Relaxed structures from a DFT study of the reaction Ru(chd)(CO)3* → Ru(chd)(CO)2* + CO* on Ru(0001) precovered with 10.1 H per nm²

They can include metastable forms and reference structures, such as a clean host or a free molecule. Learned potentials proposed many of the starting structures, and made any amorphous part.

A slab (H16Ru100), relaxed in rev-vdW-DF2 with the first 50 atoms held:
116
Lattice="13.5531 0 0 -6.7765 11.7373 0 0 0 25" pbc="T T F"
Ru 0 1.565 6
Ru 2.711 1.565 6
Ru 5.421 1.565 6
Ru 8.132 1.565 6
Ru 10.842 1.565 6
Ru -1.355 3.912 6
Ru 1.355 3.912 6
Ru 4.066 3.912 6
Ru 6.777 3.912 6
Ru 9.487 3.912 6
Ru -2.711 6.26 6
Ru 0 6.26 6
Ru 2.711 6.26 6
Ru 5.421 6.26 6
Ru 8.132 6.26 6
Ru -4.066 8.607 6
Ru -1.355 8.607 6
Ru 1.355 8.607 6
Ru 4.066 8.607 6
Ru 6.776 8.607 6
Ru -5.421 10.955 6
Ru -2.711 10.955 6
Ru 0 10.955 6
Ru 2.711 10.955 6
Ru 5.421 10.955 6
Ru 1.355 0.782 8.138
Ru 4.066 0.782 8.138
Ru 6.777 0.782 8.138
Ru 9.487 0.782 8.138
Ru 12.198 0.782 8.138
Ru 0 3.13 8.138
Ru 2.711 3.13 8.138
Ru 5.421 3.13 8.138
Ru 8.132 3.13 8.138
Ru 10.843 3.13 8.138
Ru -1.355 5.477 8.138
Ru 1.355 5.477 8.138
Ru 4.066 5.477 8.138
Ru 6.777 5.477 8.138
Ru 9.487 5.477 8.138
Ru -2.711 7.825 8.138
Ru 0 7.825 8.138
Ru 2.711 7.825 8.138
Ru 5.421 7.825 8.138
Ru 8.132 7.825 8.138
Ru -4.066 10.172 8.138
Ru -1.355 10.172 8.138
Ru 1.355 10.172 8.138
Ru 4.066 10.172 8.138
Ru 6.777 10.172 8.138
Ru 0 1.565 10.259
Ru 2.71 1.569 10.264
Ru 5.421 1.565 10.259
Ru 8.134 1.568 10.265
Ru 10.843 1.563 10.262
Ru -1.354 3.913 10.264
Ru 1.36 3.908 10.261
Ru 4.071 3.914 10.261
Ru 6.771 3.914 10.261
Ru 9.484 3.911 10.265
Ru -2.711 6.258 10.268
Ru 0.002 6.258 10.268
Ru 2.717 6.256 10.257
Ru 5.422 6.26 10.27
Ru 8.129 6.263 10.266
Ru -4.067 8.607 10.265
Ru -1.353 8.606 10.271
Ru 1.359 8.605 10.269
Ru 4.072 8.604 10.258
Ru 6.771 8.604 10.251
Ru -5.422 10.955 10.264
Ru -2.712 10.955 10.269
Ru 0.003 10.953 10.271
Ru 2.713 10.952 10.267
Ru 5.427 10.954 10.261
Ru 5.421 3.136 12.323
Ru 2.747 3.15 12.346
Ru 8.095 3.152 12.346
Ru 4.077 5.467 12.327
Ru 6.772 5.468 12.325
Ru 5.432 7.821 12.326
Ru 8.101 7.834 12.34
Ru 6.781 10.131 12.343
Ru 1.375 0.77 12.391
Ru 4.082 0.811 12.362
Ru 6.765 0.811 12.363
Ru 9.466 0.792 12.393
Ru 12.195 0.76 12.388
Ru 0.02 3.141 12.39
Ru 10.824 3.142 12.392
Ru -1.355 5.482 12.392
Ru 1.389 5.473 12.363
Ru 9.451 5.472 12.366
Ru -2.732 7.832 12.394
Ru 0.005 7.822 12.393
Ru 2.747 7.804 12.361
Ru 4.088 10.146 12.364
Ru -4.08 10.16 12.363
Ru -1.355 10.177 12.392
Ru 1.356 10.168 12.393
H 2.692 0.016 13.425
H 8.131 0.025 13.427
H 5.42 0.057 13.433
H -1.353 2.343 13.403
H 1.374 2.353 13.412
H 9.464 2.362 13.421
H 0.023 4.685 13.423
H 10.821 4.688 13.425
H -1.363 7.039 13.429
H 1.411 7.015 13.422
H 9.428 7.04 13.418
H -2.735 9.381 13.434
H 0.003 9.39 13.437
H 2.761 9.36 13.421
H 4.078 11.726 13.415
H 6.776 11.714 13.409
